Relaxed structures: Fm-3m Pd(111) on I4/mcm CuAl2(101)

7 cells of Pd(111) on 2 of CuAl2(101), with [1-21] along [1-1-1]; the film is strained by +2.0% and −2.1% in the plane and +0.3% along its normal. The learned potential PET-MAD placed the film on the substrate, for up to three pairs of terminations. DFT then relaxed up to 6 Å on each side of the interface, with the rest of the substrate held and the rest of the film rigid, and the same atoms of each slab alone.

The interface (Al28Cu14Pd42), relaxed in r2SCAN+rVV10:
84
Lattice="4.8661 0 0 2.3588 9.442 0 0 0 38.4" pbc="T T F"
Al 2.138 3.752 6.838
Al 3.317 8.473 6.838
Cu 1.773 1.366 7.034
Cu 2.953 6.087 7.034
Al 4.228 1.976 7.41
Al 5.408 6.697 7.41
Al 4.152 4.458 8.599
Al 5.332 9.18 8.599
Cu 0.515 0.364 8.955
Cu 1.694 5.085 8.955
Al 1.701 2.562 9.313
Al 2.88 7.283 9.313
Al 4.077 1.953 10.465
Al 5.257 6.674 10.465
Cu 5.334 4.157 10.828
Cu 6.513 8.878 10.828
Al 1.725 0.112 11.153
Al 2.905 4.833 11.153
Al 1.695 2.533 12.338
Al 2.874 7.254 12.338
Cu 4.128 3.224 12.678
Cu 5.307 7.944 12.678
Al 4.208 0.696 13.018
Al 5.388 5.417 13.018
Al 1.697 0.107 14.195
Al 2.873 4.819 14.189
Cu 2.954 2.295 14.53
Cu 4.102 7.024 14.525
Al 5.384 2.961 14.91
Al 6.529 7.713 14.896
Al 5.323 5.407 16.029
Al 4.25 0.67 16.079
Cu 1.789 1.351 16.398
Cu 2.863 6.106 16.377
Al 3.071 3.564 16.737
Al 4.261 8.253 16.743
Al 5.418 2.926 18.123
Cu 1.625 5.075 18.196
Cu 0.707 0.349 18.309
Al 6.505 7.615 18.269
Al 3.172 1.385 18.468
Al 4.055 5.911 18.472
Pd 2.424 3.265 19.978
Pd 4.831 1.879 20.296
Pd 4.884 4.553 20.253
Pd 4.83 7.329 20.26
Pd 2.416 5.996 20.361
Pd 2.327 8.649 20.395
Pd 2.349 0.522 20.464
Pd 3.929 3.227 22.518
Pd 1.518 1.91 22.599
Pd 1.531 4.564 22.555
Pd 3.967 5.908 22.588
Pd 6.368 7.267 22.632
Pd 3.981 0.537 22.652
Pd 3.922 8.595 22.658
Pd 5.51 3.224 24.828
Pd 3.078 4.561 24.829
Pd 5.509 5.908 24.85
Pd 0.695 0.525 24.864
Pd 3.103 1.883 24.852
Pd 3.069 7.25 24.87
Pd 5.497 8.613 24.878
Pd 2.265 0.514 27.095
Pd 4.688 1.863 27.095
Pd 2.244 3.212 27.095
Pd 4.667 4.561 27.095
Pd 2.223 5.91 27.095
Pd 4.645 7.258 27.095
Pd 2.202 8.607 27.095
Pd 3.835 0.503 29.317
Pd 1.391 1.852 29.317
Pd 3.813 3.201 29.317
Pd 1.37 4.55 29.317
Pd 3.792 5.898 29.317
Pd 6.214 7.247 29.317
Pd 3.771 8.596 29.317
Pd 0.538 0.491 31.573
Pd 2.96 1.84 31.573
Pd 5.382 3.189 31.573
Pd 2.939 4.538 31.573
Pd 5.361 5.887 31.573
Pd 2.917 7.236 31.573
Pd 5.34 8.585 31.573

The strained slab of Fm-3m Pd(111) alone (Pd42), relaxed in r2SCAN+rVV10:
42
Lattice="4.8661 0 0 2.3588 9.442 0 0 0 25.6" pbc="T T F"
Pd 2.424 0.543 7.205
Pd 4.844 1.892 7.204
Pd 2.402 3.241 7.204
Pd 4.828 4.59 7.204
Pd 2.386 5.938 7.205
Pd 4.807 7.287 7.206
Pd 2.361 8.636 7.206
Pd 3.986 0.523 9.463
Pd 1.54 1.871 9.462
Pd 3.962 3.22 9.461
Pd 1.519 4.569 9.462
Pd 3.943 5.918 9.463
Pd 6.367 7.267 9.463
Pd 3.923 8.616 9.463
Pd 0.687 0.504 11.69
Pd 3.108 1.853 11.689
Pd 5.529 3.201 11.688
Pd 3.086 4.55 11.689
Pd 5.51 5.899 11.69
Pd 3.066 7.248 11.689
Pd 5.49 8.597 11.69
Pd 2.259 0.488 13.917
Pd 4.682 1.837 13.917
Pd 2.238 3.186 13.917
Pd 4.661 4.535 13.917
Pd 2.217 5.883 13.917
Pd 4.639 7.232 13.917
Pd 2.196 8.581 13.917
Pd 3.829 0.477 16.14
Pd 1.385 1.826 16.14
Pd 3.807 3.175 16.14
Pd 1.364 4.524 16.14
Pd 3.786 5.872 16.14
Pd 6.208 7.221 16.14
Pd 3.765 8.57 16.14
Pd 0.531 0.465 18.396
Pd 2.954 1.814 18.396
Pd 5.376 3.163 18.396
Pd 2.933 4.512 18.396
Pd 5.355 5.861 18.396
Pd 2.911 7.21 18.396
Pd 5.334 8.559 18.396
